Relaxed structures: Ta(110) on KBr(001) (rock salt structure)

The metal film is strained to fit the substrate, and the learned potential PET-MAD placed it. DFT then relaxed the substrate's upper half and the film's two nearest planes, with the rest of the film rigid.

The substrate's slab alone (15 Br and 15 K atoms), relaxed in r2SCAN+rVV10:
30
Lattice="4.6221 0 0 0 23.1105 0 0 0 27.9364" pbc="T T F"
Br 2.312 2.307 5.5
K 0.002 4.617 5.517
Br 2.312 6.929 5.5
K 0.002 9.239 5.517
Br 2.312 11.551 5.5
K 0.002 13.861 5.517
Br 2.312 16.173 5.5
K 0.002 18.483 5.517
Br 2.312 20.795 5.5
K 0.002 23.105 5.517
Br 0 0 8.8
K 2.311 2.311 8.8
Br 0 4.622 8.8
K 2.311 6.933 8.8
Br 0 9.244 8.8
K 2.311 11.555 8.8
Br 0 13.866 8.8
K 2.311 16.177 8.8
Br 0 18.488 8.8
K 2.311 20.799 8.8
K 0.001 0.001 12.086
Br 2.306 2.309 12.097
K 0.001 4.623 12.086
Br 2.306 6.932 12.097
K 0.001 9.245 12.086
Br 2.306 11.554 12.097
K 0.001 13.867 12.086
Br 2.306 16.176 12.097
K 0.001 18.489 12.086
Br 2.306 20.798 12.097

The strained film alone (56 Ta atoms), relaxed in r2SCAN+rVV10:
56
Lattice="4.6221 0 0 0 23.1105 0 0 0 27.9364" pbc="T T F"
Ta 1.459 0.065 14.335
Ta 3.771 1.716 14.335
Ta 1.459 3.366 14.335
Ta 3.771 5.017 14.335
Ta 1.459 6.668 14.335
Ta 3.771 8.319 14.335
Ta 1.459 9.97 14.335
Ta 3.771 11.62 14.335
Ta 1.459 13.271 14.335
Ta 3.771 14.922 14.335
Ta 1.459 16.573 14.335
Ta 3.771 18.223 14.335
Ta 1.459 19.874 14.335
Ta 3.771 21.525 14.335
Ta 3.77 0.064 16.578
Ta 1.459 1.715 16.578
Ta 3.77 3.366 16.578
Ta 1.459 5.016 16.578
Ta 3.77 6.667 16.578
Ta 1.459 8.318 16.578
Ta 3.77 9.969 16.578
Ta 1.459 11.62 16.578
Ta 3.77 13.27 16.578
Ta 1.459 14.921 16.578
Ta 3.77 16.572 16.578
Ta 1.459 18.223 16.578
Ta 3.77 19.873 16.578
Ta 1.459 21.524 16.578
Ta 1.46 0.063 18.88
Ta 3.771 1.714 18.88
Ta 1.46 3.365 18.88
Ta 3.771 5.016 18.88
Ta 1.46 6.666 18.88
Ta 3.771 8.317 18.88
Ta 1.46 9.968 18.88
Ta 3.771 11.618 18.88
Ta 1.46 13.269 18.88
Ta 3.771 14.92 18.88
Ta 1.46 16.571 18.88
Ta 3.771 18.222 18.88
Ta 1.46 19.872 18.88
Ta 3.771 21.523 18.88
Ta 3.771 0.063 21.21
Ta 1.46 1.714 21.21
Ta 3.771 3.365 21.21
Ta 1.46 5.016 21.21
Ta 3.771 6.666 21.21
Ta 1.46 8.317 21.21
Ta 3.771 9.968 21.21
Ta 1.46 11.618 21.21
Ta 3.771 13.269 21.21
Ta 1.46 14.92 21.21
Ta 3.771 16.571 21.21
Ta 1.46 18.222 21.21
Ta 3.771 19.872 21.21
Ta 1.46 21.523 21.21
